Relaxed structures: amorphous Ti48Te52 oxide

A learned potential made each cell by melting and quenching, and DFT then relaxed it at 0 K.

A cell of the glass, with its volume free (O68Te18Ti16), relaxed in r2SCAN+rVV10:
102
Lattice="11.2285 0 0 0 11.2285 0 0 0 11.2285" pbc="T T T"
O 2.396 6.705 0.08
Te 3.817 7.921 0.052
O 7.304 6.15 0.287
Te 0.671 0.202 0.471
Te 11.18 8.067 0.718
O 9.268 8.33 0.66
O 1.956 2.047 0.818
O 10.042 2.239 0.895
O 4.237 4.858 1.152
O 10.174 6.264 1.296
O 2.14 10.501 1.355
Ti 8.248 6.859 1.567
O 10.925 0.091 2.109
O 1.296 5.321 2.181
Te 7.082 3.784 2.342
Te 10.678 4.737 2.331
O 7.116 8.114 2.337
Te 3.564 0.035 2.44
Ti 3.051 5.207 2.525
O 8.429 5.237 2.568
O 3.38 7.147 2.653
Ti 10.074 1.61 2.795
Te 8.145 9.626 2.965
O 8.504 2.763 3.149
O 6.739 10.787 3.188
O 5.722 2.51 3.268
O 3.087 3.574 3.408
O 10.682 8.204 3.383
O 3.732 9.684 3.369
O 6.064 4.932 3.458
O 0.19 2.491 3.633
O 2.472 0.88 3.691
O 9.223 0.446 4.016
O 10.64 5.464 4.045
Te 4.414 7.453 4.199
Ti 4.813 3.677 4.334
O 3.855 5.608 4.481
Ti 1.802 2.407 4.648
O 8.282 8.548 4.615
Te 0.257 7.196 4.681
Te 7.633 1.072 5.02
O 3.055 8.041 5.435
O 3.744 2.495 5.631
O 1.448 4.117 5.666
Te 2.792 9.973 5.797
O 7.349 10.601 5.766
O 5.814 3.79 5.925
O 0.67 9.135 5.927
O 4.734 10.108 5.866
O 1.209 1.408 6.023
O 10.144 6.942 5.987
Ti 8.419 7.8 6.197
O 7.792 5.919 6.329
Te 10.485 10.383 6.365
O 8.873 1.397 6.493
Te 9.388 4.553 6.682
O 6.35 1.356 6.85
O 6.88 8.457 7.038
Te 2.541 4.572 7.115
Ti 5.995 10.526 7.104
Ti 4.744 2.269 7.187
Ti 6.281 4.995 7.25
O 5.22 6.438 7.224
O 9.439 9.109 7.304
O 10.71 3.17 7.485
O 7.94 3.632 7.613
O 2.604 9.844 7.654
Ti 0.602 1.867 7.788
O 11.148 0.048 7.892
O 4.425 0.58 7.925
O 2.423 2.828 7.959
Ti 8 1.732 8.187
O 1.302 5.534 8.183
O 9.724 5.569 8.221
O 5.03 3.778 8.298
O 7.546 10.945 8.447
Ti 5.928 7.725 8.485
O 5.115 9.374 8.489
O 6.982 5.884 8.907
Ti 3.577 10.54 9.117
O 9.312 1.674 9.38
O 6.629 1.905 9.561
O 0.6 2.257 9.699
O 7.384 8.394 9.674
Te 8.5 9.897 9.721
O 2.51 0.639 9.802
Te 8.621 5.947 9.873
O 4.698 6.989 9.897
O 2.88 4.403 10.083
Ti 1.234 5.734 10.052
O 0.078 7.193 10.247
O 2.911 9.114 10.19
Ti 2.422 2.381 10.409
O 8.729 4.139 10.411
Ti 10.201 2.942 10.491
Te 4.738 4.392 10.547
O 4.926 10.942 10.64
O 0.181 4.504 10.766
O 4.406 2.524 10.853
O 0.012 9.761 10.985
Te 6.173 0.984 11.126
O 7.659 10.862 11.172

A cell of the glass, with its volume free (O68Te18Ti16), relaxed in r2SCAN+rVV10:
102
Lattice="11.2848 0 0 0 11.2848 0 0 0 11.2848" pbc="T T T"
O 2.565 11.12 0.15
Te 9.572 2.149 0.172
Te 3.973 6.105 0.213
O 2.224 8.486 0.224
Te 7.638 6.674 0.348
O 6.865 2.335 0.447
O 10.947 6.569 0.568
O 5.736 6.706 0.708
O 0.099 0.133 0.814
O 1.7 4.725 0.897
Te 8.188 10.038 0.895
O 9.867 3.864 0.983
O 10.992 8.83 1.138
O 4.252 9.439 1.646
Te 6.403 3.655 1.691
O 6.701 10.712 1.848
Te 3.067 3.418 1.852
O 8.158 5.625 1.888
O 7.532 8.025 1.917
O 3.907 5.158 2.024
Te 0.873 9.967 2.154
O 4.924 2.697 2.488
Ti 10.968 7.136 2.551
O 7.772 3.101 2.829
Ti 9.557 4.111 2.914
O 10.883 5.35 3.001
Te 5.663 9.606 3.131
O 0.984 8.224 3.226
O 10.85 10.714 3.337
O 10.388 2.554 3.376
Ti 7.829 6.799 3.49
O 9.559 7.648 3.483
O 2.364 3.534 3.563
O 4.579 11.139 3.713
O 6.072 6.17 3.782
O 4.04 8.098 4.16
Ti 10.887 1.045 4.262
O 8.59 5.161 4.396
O 6.927 10.65 4.443
Te 5.764 1.122 4.621
O 1.285 1.323 4.756
Te 4.422 6.383 4.807
O 7.379 8.011 4.882
O 4.096 2.1 5.217
Ti 2.427 2.694 5.274
O 8.514 2.641 5.459
Te 8.532 9.359 5.48
O 9.967 0.559 5.75
Te 2.533 9.005 5.805
Te 7.603 4.319 5.942
O 2.003 4.387 6.023
O 2.711 7.143 6.09
O 4.225 9.685 6.303
O 5.388 6.794 6.423
O 5.891 0.746 6.463
O 9.554 8.084 6.6
O 7.463 9.808 6.966
Te 8.899 1.608 7.086
O 8.787 5.271 7.059
O 0.174 6.088 7.088
O 2.122 2.021 7.209
O 10.443 2.642 7.429
Ti 5.331 10.545 7.519
Te 1.906 5.465 7.562
O 1.806 9.204 7.57
O 7.7 3.126 7.665
Ti 9.907 6.724 7.789
O 3.865 3.85 8.064
O 6.496 5.105 8.181
Ti 5.9 7.073 8.166
Te 11.141 9.77 8.197
O 4.004 0.138 8.394
Ti 0.714 2.299 8.39
Ti 3.582 1.904 8.513
O 5.558 8.861 8.49
O 7.699 7.514 8.589
O 0.245 0.47 8.707
O 1.072 4.108 8.705
Ti 7.637 9.415 8.917
O 6.63 11.142 8.935
O 10.866 7.931 8.994
Ti 8.225 4.479 9.08
O 9.306 10.003 9.077
Ti 5.15 4.299 9.189
O 5.344 2.378 9.407
O 9.615 5.593 9.383
O 4.71 6.293 9.439
O 2.288 1.831 9.725
O 8.801 2.807 9.864
O 0.713 9.82 9.949
O 1.409 6.378 10.091
Ti 6.344 1.036 10.39
O 11.273 2.17 10.511
Ti 1.017 0.4 10.567
O 7.215 4.932 10.59
Ti 0.672 8.012 10.788
O 7.261 9.068 10.836
Te 0.317 4.984 10.907
O 8.073 0.27 11.019
O 4.301 4.319 10.952
Te 3.905 9.847 11.137
O 5.073 0.164 11.201
